Relaxed structures from a DFT study of these cases:
- tricarbonyl(trimethylenemethane)ruthenium adsorbed on a full inhibitor layer of butyltrihydroxysilane (bound by Si(nBu)(OH)3 → SiC4H11O3* + H*; 2.8 per nm²) on methylated amorphous SiO2 (a model of SiOCH), with 2.8 Si-CH3 and 1.4 OH per nm²
- the reaction [C4H11O3Si]* + Ru(tmm)(CO)3 → [C4H11O3Si]Ru(tmm)(CO)2* + CO (Ru(tmm)(CO)3 = tricarbonyl(trimethylenemethane)ruthenium) at a full inhibitor layer of butyltrihydroxysilane (bound by Si(nBu)(OH)3 → SiC4H11O3* + H*; 2.8 per nm²) on methylated amorphous SiO2 (a model of SiOCH), with 2.8 Si-CH3 and 1.4 OH per nm²
- the reaction O-H* + Ru(tmm)(CO)3 → O-Ru(CO)3(tmm·H)* (Ru(tmm)(CO)3 = tricarbonyl(trimethylenemethane)ruthenium) at a full inhibitor layer of butyltrihydroxysilane (bound by Si(nBu)(OH)3 → SiC4H11O3* + H*; 2.8 per nm²) on methylated amorphous SiO2 (a model of SiOCH), with 2.8 Si-CH3 and 1.4 OH per nm²
- the reaction Ru(tmm)(CO)3 → Ru(tmm)(CO)2* + CO (Ru(tmm)(CO)3 = tricarbonyl(trimethylenemethane)ruthenium) at a full inhibitor layer of butyltrihydroxysilane (bound by Si(nBu)(OH)3 → SiC4H11O3* + H*; 2.8 per nm²) on methylated amorphous SiO2 (a model of SiOCH), with 2.8 Si-CH3 and 1.4 OH per nm²
- tricarbonyl(trimethylenemethane)ruthenium adsorbed on a full inhibitor layer of butyltrihydroxysilane (bound by Si(nBu)(OH)3 → SiC4H11O3* + H*; 2.8 per nm²), less one molecule per cell, on methylated amorphous SiO2 (a model of SiOCH), with 2.8 Si-CH3 and 1.4 OH per nm²
- the reaction O-H* + Ru(tmm)(CO)3 → O-Ru(CO)3(tmm·H)* (Ru(tmm)(CO)3 = tricarbonyl(trimethylenemethane)ruthenium) at a full inhibitor layer of butyltrihydroxysilane (bound by Si(nBu)(OH)3 → SiC4H11O3* + H*; 2.8 per nm²), less one molecule per cell, on methylated amorphous SiO2 (a model of SiOCH), with 2.8 Si-CH3 and 1.4 OH per nm²
- the reaction [C4H11O3Si]* + Ru(tmm)(CO)3 → [C4H11O3Si]Ru(tmm)(CO)2* + CO (Ru(tmm)(CO)3 = tricarbonyl(trimethylenemethane)ruthenium) at a full inhibitor layer of butyltrihydroxysilane (bound by Si(nBu)(OH)3 → SiC4H11O3* + H*; 2.8 per nm²), less one molecule per cell, on methylated amorphous SiO2 (a model of SiOCH), with 2.8 Si-CH3 and 1.4 OH per nm²
- the reaction Ru(tmm)(CO)3 → Ru(tmm)(CO)2* + CO (Ru(tmm)(CO)3 = tricarbonyl(trimethylenemethane)ruthenium) at a full inhibitor layer of butyltrihydroxysilane (bound by Si(nBu)(OH)3 → SiC4H11O3* + H*; 2.8 per nm²), less one molecule per cell, on methylated amorphous SiO2 (a model of SiOCH), with 2.8 Si-CH3 and 1.4 OH per nm²

They can include metastable forms and reference structures, such as a clean host or a free molecule. Learned potentials proposed many of the starting structures, and made any amorphous part.

A slab (C23H62O68RuSi32), relaxed in r2SCAN+rVV10 with the first 34 atoms held:
186
Lattice="12.0481 0 0 -0.1842 12.0409 0 0 0 32.5" pbc="T T F"
H 6.495 8.504 6
H 1.397 2.37 6.221
H 5.891 4.253 6.189
H 11.44 11.547 6.236
O 0.269 11.591 6.618
O 0.771 2.226 6.933
O 8.161 3.645 7.092
H 10.633 4.226 7.212
Si 6.606 3.958 7.436
Si 6.571 8.685 7.449
Si 0.771 0.764 7.654
O 7.192 10.182 7.744
H 2.94 4.14 7.884
Si 9.444 3.98 8.027
O 5.941 2.668 8.148
O 7.549 7.546 8.092
O 5.076 8.57 8.086
O 2.237 0.405 8.21
O 6.488 5.182 8.481
O 9.145 0.083 8.704
O 11.695 0.874 8.784
O 9.067 5.368 8.81
O 3.884 10.753 8.875
O 9.703 2.679 8.951
Si 7.654 6.183 8.968
Si 7.948 10.878 9.001
Si 3.326 0.06 9.347
Si 10.2 1.178 9.301
Si 4.285 9.267 9.312
O 8.806 9.659 9.647
O 2.968 8.441 9.835
O 6.863 11.426 10.101
O 5.329 9.28 10.562
O 2.308 11.819 10.685
Si 2.957 4.286 9.354
O 2.989 5.881 9.506
Si 5.324 2.517 9.626
O 4.469 1.155 9.651
O 4.33 3.721 9.995
O 1.751 3.601 10.215
O 7.323 6.486 10.514
O 6.571 2.649 10.634
Si 2.925 7.031 10.611
O 10.256 1.039 10.909
Si 9.25 9.508 11.212
O 1.559 6.847 11.426
O 10.799 9.859 11.427
O 11.684 3.1 11.644
O 4.243 7.036 11.568
Si 1.238 3.245 11.722
O 9.022 3.212 11.719
Si 7.139 11.561 11.709
O 9.042 7.994 11.774
Si 7.545 2.562 11.897
Si 5.056 8.409 11.923
Si 10.345 2.271 11.969
Si 7.715 7.082 11.955
O 8.297 10.498 12.06
Si 1.981 0.219 12.152
O 7.813 0.996 12.158
O 1.919 1.857 12.253
H 10.978 6.779 12.415
O 0.331 11.661 12.428
O 6.49 7.981 12.533
O 1.563 4.507 12.73
O 11.47 6.016 12.737
Si 1.037 6.067 12.745
O 5.894 11.328 12.711
Si 11.551 10.318 12.792
O 4.127 9.247 12.917
H 7.573 5.094 13.045
O 8.092 5.915 13.011
O 6.864 3.299 13.181
O 2.782 11.577 13.235
O 0.477 9.095 13.251
O 10.357 1.723 13.478
O 10.44 10.555 13.928
O 1.643 6.888 14.023
Si 3.486 10.306 13.956
H 9.29 5.773 14.293
Si 5.941 11.693 14.334
Si 1.25 8.405 14.501
O 5.952 1.254 14.56
H 8.362 11.336 14.633
Si 6.813 2.625 14.699
O 2.485 9.4 14.848
H 10.834 10.729 14.806
O 4.615 10.946 14.914
Si 9.943 2.055 15.013
O 8.347 2.298 15.105
H 8.066 8.092 15.088
H 1.629 4.008 15.238
O 9.71 5.607 15.158
C 7.446 11.084 15.167
H 10.462 4.231 15.335
H 7.409 10.001 15.259
O 10.797 3.32 15.558
H 4.958 3.934 15.595
H 6.851 6.957 15.679
C 6.002 3.77 15.873
H 6.516 4.731 15.922
O 0.403 8.32 15.862
O 10.342 0.826 15.967
C 7.753 7.505 15.955
O -0.061 11.163 16.044
O 1.871 3.719 16.124
H 3.963 6.468 16.229
H 5.309 8.695 16.177
H 7.51 11.512 16.17
H 0.55 10.534 16.441
Si 9.141 6.43 16.465
H 0.974 2.035 16.571
O 0.492 5.872 16.847
H 7.503 8.198 16.758
H 6.022 3.34 16.878
Si 11.527 0.325 16.966
O 10.343 7.361 17.031
H 2.771 7.479 17.002
Si -0.092 7.369 17.102
H 4.101 9.507 17.141
C 3.598 6.791 17.212
C 4.99 8.883 17.203
H 5.299 0.447 17.301
O 0.579 1.495 17.277
H 10.331 3.112 17.352
Si 1.567 4.763 17.367
O 8.726 5.357 17.598
H 5.773 9.466 17.694
H 3.495 2.034 17.849
C 4.686 7.584 17.929
H 10.069 9.814 17.901
O 2.014 10.617 17.918
H 8.787 10.995 17.948
C 3.093 5.589 18.013
H 5.587 6.967 18.031
H 3.887 4.839 18.11
O 9.863 3.014 18.201
C 5.647 0.525 18.325
H 0.626 2.989 18.368
H 6.605 0.069 18.546
C 9.671 10.645 18.494
O 0.924 3.89 18.593
C 10.698 11.779 18.587
C 0.419 8.044 18.736
C 2.701 11.165 18.657
Si 9.339 4.437 18.815
C 3.875 2.073 18.864
H 1.501 8.08 18.867
H 0.029 9.052 18.881
H 2.866 5.905 19.04
H 4.35 7.8 18.951
H 10.454 0.604 19.102
C 5.209 1.629 19.124
H 7.454 9.095 19.17
H 11.553 11.458 19.198
H 8.883 8.06 19.291
H 7.185 3.584 19.422
H 11.444 4.785 19.378
H 3.427 2.815 19.513
O 10.591 5.233 19.507
H -0.014 7.406 19.51
Ru 4.048 0.057 19.83
H 7.115 6.119 19.772
C 8.349 8.889 19.764
C 9.243 10.117 19.86
C 7.949 4.133 19.986
H 10.138 9.872 20.443
H 8.735 10.917 20.411
C 5.568 1.55 20.507
C 7.331 5.404 20.575
C 4.721 10.588 20.631
H 5.324 4.661 20.674
H 8.014 8.554 20.747
H 6.525 1.117 20.77
H 8.273 3.459 20.787
H 5.205 7.122 21.131
O 5.287 9.72 21.117
C 2.757 0.365 21.214
H 5.179 2.293 21.19
H 8.056 5.9 21.23
C 6.043 5.141 21.348
C 5.433 6.409 21.925
O 1.983 0.59 22.023
H 6.244 4.42 22.149
H 4.509 6.204 22.468
H 6.123 6.902 22.614

A slab (C23H62O68RuSi32), relaxed in r2SCAN+rVV10 with the first 34 atoms held:
186
Lattice="12.0481 0 0 -0.1842 12.0409 0 0 0 32.5" pbc="T T F"
H 6.495 8.504 6
H 1.397 2.37 6.221
H 5.891 4.253 6.189
H 11.44 11.547 6.236
O 0.269 11.591 6.618
O 0.771 2.226 6.933
O 8.161 3.645 7.092
H 10.633 4.226 7.212
Si 6.606 3.958 7.436
Si 6.571 8.685 7.449
Si 0.771 0.764 7.654
O 7.192 10.182 7.744
H 2.94 4.14 7.884
Si 9.444 3.98 8.027
O 5.941 2.668 8.148
O 7.549 7.546 8.092
O 5.076 8.57 8.086
O 2.237 0.405 8.21
O 6.488 5.182 8.481
O 9.145 0.083 8.704
O 11.695 0.874 8.784
O 9.067 5.368 8.81
O 3.884 10.753 8.875
O 9.703 2.679 8.951
Si 7.654 6.183 8.968
Si 7.948 10.878 9.001
Si 3.326 0.06 9.347
Si 10.2 1.178 9.301
Si 4.285 9.267 9.312
O 8.806 9.659 9.647
O 2.968 8.441 9.835
O 6.863 11.426 10.101
O 5.329 9.28 10.562
O 2.308 11.819 10.685
Si 2.938 4.28 9.355
O 2.936 5.872 9.539
Si 5.316 2.525 9.626
O 4.467 1.158 9.651
O 4.322 3.731 9.988
O 1.74 3.556 10.192
O 7.322 6.484 10.514
Si 2.908 7.039 10.628
O 6.55 2.667 10.654
O 10.261 1.034 10.906
Si 9.25 9.51 11.212
O 10.795 9.872 11.435
O 1.553 6.905 11.469
O 4.24 7.037 11.568
O 11.691 3.091 11.671
Si 1.247 3.244 11.72
O 9.025 3.215 11.694
Si 7.141 11.561 11.707
O 9.043 7.995 11.775
Si 7.553 2.559 11.892
Si 5.054 8.408 11.924
Si 10.343 2.268 11.959
Si 7.715 7.085 11.951
O 7.822 0.995 12.14
O 8.288 10.491 12.062
Si 1.988 0.223 12.156
O 1.932 1.858 12.257
H 10.976 6.769 12.447
O 0.336 11.67 12.437
O 6.49 7.983 12.532
O 1.589 4.529 12.677
O 11.47 5.999 12.748
O 5.901 11.344 12.721
Si 1.038 6.072 12.763
Si 11.54 10.338 12.804
O 4.135 9.247 12.929
H 7.581 5.092 13.041
O 8.09 5.919 13.011
O 6.915 3.274 13.211
O 2.789 11.576 13.241
O 0.452 9.112 13.279
O 10.295 1.691 13.459
O 10.422 10.595 13.927
Si 3.488 10.304 13.967
O 1.608 6.896 14.059
H 9.222 5.847 14.313
Si 5.981 11.655 14.352
Si 1.225 8.416 14.524
O 6.094 1.216 14.642
Si 6.882 2.631 14.738
H 7.724 9.992 14.741
H 10.807 10.772 14.809
O 2.475 9.404 14.857
O 4.628 10.944 14.921
Si 10.036 2.194 14.977
H 7.901 8.065 15.013
H 8.354 11.605 14.957
C 7.483 10.975 15.136
O 8.436 2.444 15.218
O 10.93 3.512 15.241
H 10.489 4.41 15.206
O 9.663 5.715 15.175
H 0.671 3.729 15.498
H 4.96 3.899 15.528
H 6.739 6.95 15.721
C 5.988 3.758 15.871
H 6.474 4.731 15.947
C 7.633 7.539 15.929
O 0.361 8.354 15.885
O 10.485 1.042 15.995
O 1.512 3.773 15.999
H 3.806 6.428 16.135
O -0.127 11.178 16.068
H 5.161 8.679 16.227
H 7.334 10.888 16.215
H 0.456 10.512 16.444
Si 9.047 6.515 16.475
H 1.163 2.048 16.604
H 7.383 8.285 16.682
H 5.951 3.33 16.877
Si 11.617 0.418 16.979
O 0.315 5.934 16.955
H 2.652 7.389 17.019
O 10.223 7.473 17.061
Si 11.842 7.457 17.135
C 3.478 6.681 17.151
H 5.328 0.365 17.294
O 0.798 1.45 17.283
H 8.686 2.7 17.33
Si 1.359 4.743 17.32
C 4.859 8.773 17.27
H 3.957 9.383 17.279
O 8.6 5.431 17.582
H 3.747 4.645 17.848
H 5.641 9.325 17.796
H 3.669 2.08 17.894
C 2.983 5.43 17.877
H 5.501 6.799 17.907
C 4.591 7.414 17.893
H 9.919 10.077 17.903
O 1.963 10.724 17.938
H 8.763 11.385 18.012
O 9.16 2.892 18.146
C 5.699 0.403 18.311
H 0.615 2.926 18.368
C 9.62 10.93 18.525
H 6.434 11.906 18.514
O 0.694 3.879 18.555
C 10.751 11.957 18.612
C 2.672 11.255 18.668
Si 8.964 4.39 18.798
C 0.303 8.154 18.759
C 4.073 2.085 18.9
H 2.848 5.661 18.943
H 4.297 7.537 18.942
H 1.386 8.17 18.891
H -0.07 9.17 18.896
H 10.589 0.819 19.126
C 5.372 1.53 19.129
H 11.183 4.467 19.222
H 8.551 8.451 19.232
H 7.251 9.646 19.248
H 11.576 11.558 19.218
H 6.629 4.251 19.432
H 11.915 7.53 19.545
H 3.706 2.86 19.562
O 10.331 4.804 19.56
Ru 4.091 0.052 19.839
C 8.143 9.304 19.781
C 9.178 10.412 19.888
C 7.559 4.407 19.996
H 7.32 6.545 20.25
H 10.056 10.04 20.429
C 5.749 1.41 20.504
H 8.788 11.247 20.482
H 7.665 3.521 20.634
C 4.554 10.456 20.586
H 6.669 0.892 20.745
H 7.823 8.949 20.762
C 7.428 5.651 20.875
O 4.931 9.466 21.018
C 2.853 0.457 21.245
H 5.435 2.179 21.199
H 5.316 5.555 21.252
H 8.352 5.791 21.447
C 6.245 5.572 21.835
O 2.121 0.733 22.079
H 6.205 7.683 22.323
H 6.286 4.617 22.372
C 6.215 6.72 22.834
H 5.332 6.677 23.475
H 7.097 6.693 23.478

A slab (C16H56O65Si32), relaxed in r2SCAN+rVV10 with the first 34 atoms held:
169
Lattice="12.0481 0 0 -0.1842 12.0409 0 0 0 30" pbc="T T F"
H 6.495 8.504 6
H 1.397 2.37 6.221
H 5.891 4.253 6.189
H 11.44 11.547 6.236
O 0.269 11.591 6.618
O 0.771 2.226 6.933
O 8.161 3.645 7.092
H 10.633 4.226 7.212
Si 6.606 3.958 7.436
Si 6.571 8.685 7.449
Si 0.771 0.764 7.654
O 7.192 10.182 7.744
H 2.94 4.14 7.884
Si 9.444 3.98 8.027
O 5.941 2.668 8.148
O 7.549 7.546 8.092
O 5.076 8.57 8.086
O 2.237 0.405 8.21
O 6.488 5.182 8.481
O 9.145 0.083 8.704
O 11.695 0.874 8.784
O 9.067 5.368 8.81
O 3.884 10.753 8.875
O 9.703 2.679 8.951
Si 7.654 6.183 8.968
Si 7.948 10.878 9.001
Si 3.326 0.06 9.346
Si 10.2 1.178 9.301
Si 4.285 9.267 9.312
O 8.806 9.659 9.647
O 2.968 8.441 9.835
O 6.863 11.426 10.101
O 5.329 9.28 10.562
O 2.308 11.819 10.685
Si 2.948 4.279 9.355
O 2.937 5.872 9.53
Si 5.321 2.522 9.625
O 4.465 1.16 9.652
O 4.333 3.733 9.991
O 1.752 3.555 10.192
O 7.318 6.489 10.51
O 6.573 2.649 10.629
Si 2.904 7.036 10.622
O 10.257 1.041 10.911
Si 9.243 9.512 11.216
O 10.786 9.879 11.442
O 1.546 6.89 11.46
O 4.238 7.028 11.559
O 11.698 3.094 11.654
Si 1.256 3.241 11.717
O 9.026 3.209 11.722
Si 7.13 11.559 11.708
O 9.036 7.996 11.778
Si 7.547 2.557 11.892
Si 7.706 7.087 11.949
Si 5.045 8.403 11.918
Si 10.354 2.273 11.97
O 8.283 10.493 12.067
Si 1.998 0.223 12.159
O 7.812 0.992 12.157
O 1.942 1.859 12.259
O 0.34 11.68 12.429
H 10.964 6.741 12.459
O 6.481 7.983 12.529
O 1.592 4.524 12.679
O 5.876 11.332 12.7
O 11.471 5.991 12.786
Si 1.041 6.066 12.765
Si 11.557 10.342 12.795
O 4.106 9.232 12.911
H 7.544 5.088 13.016
O 8.069 5.907 12.996
O 6.86 3.294 13.173
O 0.489 9.119 13.236
O 2.793 11.569 13.247
O 10.363 1.736 13.488
O 10.464 10.593 13.947
Si 3.489 10.289 13.966
O 1.618 6.898 14.052
Si 5.94 11.689 14.326
H 9.069 5.804 14.364
Si 1.23 8.422 14.499
O 5.931 1.248 14.556
H 8.367 11.575 14.612
Si 6.794 2.618 14.689
H 10.85 10.787 14.823
H 7.826 8.145 14.905
O 2.48 9.395 14.867
O 4.646 10.892 14.919
Si 9.933 2.113 15.005
H 7.611 10.065 15.043
O 8.331 2.293 15.102
C 7.497 11.143 15.102
H 10.263 4.345 15.343
O 9.425 5.643 15.262
O 10.713 3.459 15.486
H 4.958 3.973 15.545
H 0.507 3.711 15.585
H 6.625 7.05 15.582
C 7.505 7.649 15.822
O 0.325 8.386 15.831
C 5.985 3.771 15.856
H 6.528 4.714 15.932
O 10.407 0.949 16.002
O 1.354 3.785 16.066
H 3.669 6.298 16.109
O -0.089 11.186 16.154
H 7.514 11.439 16.152
Si 8.887 6.635 16.465
H 7.21 8.416 16.539
H 0.382 10.437 16.529
H 1.039 2.038 16.747
H 5.962 3.329 16.854
O 0.172 5.988 16.934
O 10.12 7.599 16.908
Si 11.516 0.379 17.047
H 2.656 7.411 16.994
C 3.415 6.629 17.121
Si 11.729 7.524 17.067
H 5.013 8.05 17.116
O 0.602 1.49 17.424
H 10.023 3.326 17.381
Si 1.2 4.798 17.353
O 8.432 5.713 17.709
C 4.637 7.266 17.78
H 9.737 10.043 17.847
C 2.827 5.46 17.915
H 5.438 6.521 17.867
H 3.548 4.634 17.966
H 8.598 11.355 18.041
O 9.418 3.249 18.133
H 0.405 3.038 18.481
C 9.455 10.866 18.515
O 0.5 3.997 18.609
C 10.593 11.882 18.643
C 0.177 8.271 18.673
H 11.904 9.311 18.75
Si 9.003 4.667 18.843
H 1.257 8.235 18.827
H 2.66 5.758 18.957
C 4.35 7.876 19.145
H 8.22 8.415 19.104
H 3.578 8.647 19.073
H 10.424 0.74 19.161
H 7.035 9.725 19.19
H 11.399 11.478 19.27
H 11.133 4.875 19.39
H 6.778 3.947 19.496
H 11.741 7.717 19.481
O 10.301 5.354 19.558
H 5.243 8.346 19.558
C 7.892 9.273 19.698
H 4.016 7.131 19.868
C 9.016 10.286 19.853
C 7.634 4.363 20.042
H 6.899 6.397 20.095
H 9.876 9.813 20.341
H 8.701 11.103 20.512
H 7.95 3.587 20.748
H 7.55 8.895 20.662
C 7.205 5.62 20.805
H 5.185 5.025 21.233
H 8.065 6.03 21.347
C 6.065 5.372 21.787
H 5.418 7.437 21.957
H 6.344 4.552 22.458
C 5.713 6.608 22.604
H 6.571 6.94 23.194
H 4.89 6.415 23.294

A slab (C16H56O65Si32), relaxed in r2SCAN+rVV10 with the first 34 atoms held:
169
Lattice="12.0481 0 0 -0.1842 12.0409 0 0 0 30" pbc="T T F"
H 6.495 8.504 6
H 1.397 2.37 6.221
H 5.891 4.253 6.189
H 11.44 11.547 6.236
O 0.269 11.591 6.618
O 0.771 2.226 6.933
O 8.161 3.645 7.092
H 10.633 4.226 7.212
Si 6.606 3.958 7.436
Si 6.571 8.685 7.449
Si 0.771 0.764 7.654
O 7.192 10.182 7.744
H 2.94 4.14 7.884
Si 9.444 3.98 8.027
O 5.941 2.668 8.148
O 7.549 7.546 8.092
O 5.076 8.57 8.086
O 2.237 0.405 8.21
O 6.488 5.182 8.481
O 9.145 0.083 8.704
O 11.695 0.874 8.784
O 9.067 5.368 8.81
O 3.884 10.753 8.875
O 9.703 2.679 8.951
Si 7.654 6.183 8.968
Si 7.948 10.878 9.001
Si 3.326 0.06 9.346
Si 10.2 1.178 9.301
Si 4.285 9.267 9.312
O 8.806 9.659 9.647
O 2.968 8.441 9.835
O 6.863 11.426 10.101
O 5.329 9.28 10.562
O 2.308 11.819 10.685
Si 2.957 4.287 9.354
O 2.978 5.881 9.506
Si 5.324 2.519 9.627
O 4.466 1.157 9.651
O 4.333 3.726 9.993
O 1.755 3.599 10.215
O 7.323 6.485 10.514
O 6.569 2.647 10.636
Si 2.923 7.031 10.612
O 10.255 1.04 10.91
Si 9.246 9.508 11.213
O 1.559 6.852 11.435
O 10.792 9.868 11.43
O 11.688 3.099 11.637
O 4.245 7.03 11.562
Si 1.241 3.244 11.723
O 9.021 3.211 11.716
Si 7.136 11.559 11.71
O 9.041 7.993 11.774
Si 7.545 2.558 11.899
Si 5.053 8.406 11.921
Si 10.347 2.274 11.967
Si 7.712 7.084 11.955
O 8.292 10.494 12.063
Si 1.986 0.222 12.153
O 7.814 0.992 12.158
O 1.928 1.859 12.255
H 10.96 6.768 12.416
O 0.33 11.675 12.422
O 6.488 7.984 12.532
O 1.558 4.509 12.731
O 11.459 6.009 12.737
Si 1.026 6.067 12.746
O 5.889 11.322 12.707
Si 11.553 10.333 12.787
O 4.112 9.236 12.909
H 7.566 5.094 13.045
O 8.082 5.917 13.014
O 6.869 3.291 13.186
O 0.483 9.107 13.231
O 2.78 11.566 13.235
O 10.366 1.739 13.481
O 10.455 10.578 13.935
O 1.615 6.888 14.033
Si 3.481 10.293 13.956
H 9.196 5.808 14.343
Si 5.937 11.679 14.334
Si 1.233 8.413 14.49
O 5.948 1.239 14.555
Si 6.812 2.605 14.7
H 8.363 11.406 14.66
H 10.848 10.792 14.803
O 2.48 9.386 14.85
O 4.62 10.916 14.91
Si 9.946 2.065 15.016
O 8.344 2.267 15.108
H 7.863 8.046 15.129
H 7.466 9.979 15.135
C 7.45 11.066 15.148
H 1.567 4.069 15.235
O 9.605 5.633 15.211
H 10.393 4.257 15.359
O 10.758 3.355 15.567
H 4.979 3.957 15.578
O 0.351 8.357 15.836
C 6.008 3.748 15.879
H 6.723 6.94 15.892
O 10.383 0.839 15.959
H 6.555 4.688 15.967
O 1.825 3.782 16.117
C 7.635 7.516 16.056
O -0.001 11.179 16.077
H 7.472 11.399 16.188
H 4.018 6.523 16.349
Si 9.067 6.471 16.522
H 5.175 8.914 16.451
H 0.392 10.392 16.468
H 0.995 2.071 16.578
H 7.435 8.258 16.83
H 5.985 3.293 16.872
O 0.44 5.925 16.865
Si 11.557 0.346 16.975
O 10.287 7.414 17.036
H 2.74 7.499 17.018
Si 11.901 7.421 17.091
O 0.589 1.531 17.278
C 3.565 6.833 17.299
H 10.276 3.143 17.375
Si 1.512 4.805 17.373
H 3.914 9.609 17.448
C 4.828 9.012 17.48
O 8.688 5.406 17.673
H 10.013 9.877 17.896
H 5.579 9.584 18.031
C 3.026 5.619 18.057
C 4.567 7.653 18.109
H 8.769 11.09 18.063
O 9.803 3.04 18.219
H 3.809 4.861 18.18
H 5.5 7.088 18.221
H 0.593 3.01 18.354
C 9.677 10.7 18.537
O 0.851 3.923 18.58
C 10.732 11.81 18.6
C 0.401 8.172 18.681
H 1.487 8.209 18.78
H 0.017 9.189 18.785
Si 9.309 4.459 18.865
H 10.517 0.646 19.121
H 2.76 5.921 19.079
H 4.173 7.786 19.123
H 11.593 11.477 19.196
H 8.852 8.118 19.318
H 7.457 9.204 19.33
H 11.426 4.793 19.389
H 7.136 3.645 19.53
O 10.575 5.24 19.545
H -0.007 7.585 19.507
H 7.176 6.185 19.866
C 8.385 8.95 19.85
C 9.327 10.144 19.914
C 7.938 4.17 20.066
H 10.251 9.85 20.423
H 8.888 10.944 20.52
C 7.392 5.469 20.668
H 8.117 8.595 20.847
H 8.267 3.491 20.86
H 5.351 4.835 20.864
H 8.167 5.939 21.285
H 5.428 7.32 21.308
C 6.128 5.279 21.498
C 5.624 6.586 22.094
H 6.322 4.553 22.295
H 4.701 6.445 22.659
H 6.366 7.02 22.769

A slab (C16H56O65Si32), relaxed in r2SCAN+rVV10 with the first 34 atoms held:
169
Lattice="12.0481 0 0 -0.1842 12.0409 0 0 0 30" pbc="T T F"
H 6.495 8.504 6
H 1.397 2.37 6.221
H 5.891 4.253 6.189
H 11.44 11.547 6.236
O 0.269 11.591 6.618
O 0.771 2.226 6.933
O 8.161 3.645 7.092
H 10.633 4.226 7.212
Si 6.606 3.958 7.436
Si 6.571 8.685 7.449
Si 0.771 0.764 7.654
O 7.192 10.182 7.744
H 2.94 4.14 7.884
Si 9.444 3.98 8.027
O 5.941 2.668 8.148
O 7.549 7.546 8.092
O 5.076 8.57 8.086
O 2.237 0.405 8.21
O 6.488 5.182 8.481
O 9.145 0.083 8.704
O 11.695 0.874 8.784
O 9.067 5.368 8.81
O 3.884 10.753 8.875
O 9.703 2.679 8.951
Si 7.654 6.183 8.968
Si 7.948 10.878 9.001
Si 3.326 0.06 9.346
Si 10.2 1.178 9.301
Si 4.285 9.267 9.312
O 8.806 9.659 9.647
O 2.968 8.441 9.835
O 6.863 11.426 10.101
O 5.329 9.28 10.562
O 2.308 11.819 10.685
Si 2.914 4.266 9.358
O 2.897 5.858 9.534
Si 5.316 2.527 9.626
O 4.469 1.155 9.653
O 4.297 3.715 9.991
O 1.701 3.546 10.191
O 7.39 6.474 10.532
O 6.573 2.67 10.619
Si 2.912 7.032 10.617
O 10.226 1.05 10.913
Si 9.258 9.531 11.199
O 10.796 9.952 11.367
O 1.561 6.928 11.471
O 4.269 7.001 11.518
Si 1.231 3.24 11.729
Si 7.123 11.543 11.712
O 11.673 3.043 11.751
O 8.976 3.214 11.816
O 9.076 8.024 11.762
Si 7.478 2.552 11.934
Si 5.065 8.374 11.908
Si 10.299 2.247 12.011
Si 7.76 7.084 11.98
O 7.776 0.98 12.142
O 8.318 10.518 12.068
Si 2.03 0.252 12.154
O 1.987 1.886 12.264
H 10.941 6.832 12.438
O 0.347 11.754 12.376
O 6.504 7.964 12.529
O 1.553 4.551 12.654
O 11.415 6.022 12.658
Si 0.985 6.083 12.727
Si 11.566 10.418 12.712
O 5.898 11.25 12.724
H 8.762 5.298 12.927
O 4.073 9.176 12.883
O 8.104 5.983 13.112
O 6.701 3.158 13.202
O 0.399 9.153 13.176
O 2.784 11.548 13.249
O 10.238 1.606 13.504
H 10.178 11.681 13.832
Si 3.448 10.224 13.942
O 10.549 10.787 13.928
O 1.5 6.92 14.042
Si 5.926 11.551 14.363
Si 1.098 8.456 14.469
O 5.895 1.091 14.635
Si 6.662 2.526 14.719
O 2.388 9.371 14.817
O 10.251 3.84 14.939
H 7.703 9.915 14.855
O 4.61 10.765 14.918
Si 9.806 2.291 14.95
H 8.299 11.567 14.97
O 8.208 2.233 15.144
H 11.196 4.051 15.153
H 8.271 6.071 15.18
C 7.445 10.925 15.177
H 4.778 3.885 15.399
H 11.303 10.843 15.609
O 0.703 4.157 15.746
H 2.556 6.234 15.702
O 0.089 8.439 15.692
H 1.003 3.228 15.818
C 5.75 3.645 15.837
H 1.847 0.996 15.909
O 1.035 1.499 16.013
H 6.298 4.574 15.998
O 10.481 1.362 16.071
O 8.227 5.89 16.127
H 7.3 10.919 16.26
O 11.716 11.167 16.427
O 2.455 5.998 16.63
H 6.715 8.565 16.628
Si 11.808 0.709 16.748
H 5.576 3.171 16.804
O 9.845 7.916 16.822
H 9.818 4.232 16.878
Si 1.074 5.19 16.98
O 11.846 6.202 17.026
Si 11.453 7.777 17.018
Si 8.542 7.034 17.255
C 7.096 8.134 17.555
H 7.703 2.215 17.84
O 9.932 3.87 17.769
H 6.283 7.561 18.008
H 7.351 8.954 18.23
H 8.43 11.951 18.251
H 2.174 3.669 18.525
C -0.039 8.629 18.547
H 11.744 9.686 18.501
C 11.84 0.905 18.576
C 1.321 4.355 18.602
O 8.883 6.195 18.612
H 6.724 4.385 18.673
H 1.044 8.55 18.669
H 0.434 3.748 18.807
H 1.9 1.293 18.856
H 11.524 1.916 18.85
H 6.34 1.986 18.928
C 7.38 2.332 18.88
H 1.309 11.627 18.864
H 11.073 0.231 18.978
Si 9.114 4.613 18.964
C 1.15 0.572 19.203
H 7.007 11.63 19.248
C 7.452 3.817 19.264
C 8.029 12.02 19.266
H 11.533 8.181 19.422
H 2.403 5.972 19.565
C 8.237 1.423 19.752
H 9.269 1.789 19.76
C 1.538 5.329 19.765
H 0.667 5.988 19.846
H 8.624 11.363 19.905
O 10.126 4.476 20.25
H 7.144 3.951 20.309
C 1.117 0.589 20.727
H 7.885 1.476 20.79
H 3.205 1.079 21.041
H 2.599 3.946 21.025
H 2.685 11.389 21.038
H 0.738 1.561 21.06
C 1.733 4.615 21.098
H 9.739 4.554 21.122
H 0.21 11.882 21.073
C 2.48 0.321 21.349
H 0.862 3.977 21.278
H 2.785 6.229 22.097
C 1.919 5.582 22.259
H 2.433 0.329 22.439
H 1.043 6.226 22.371
H 2.069 5.056 23.204
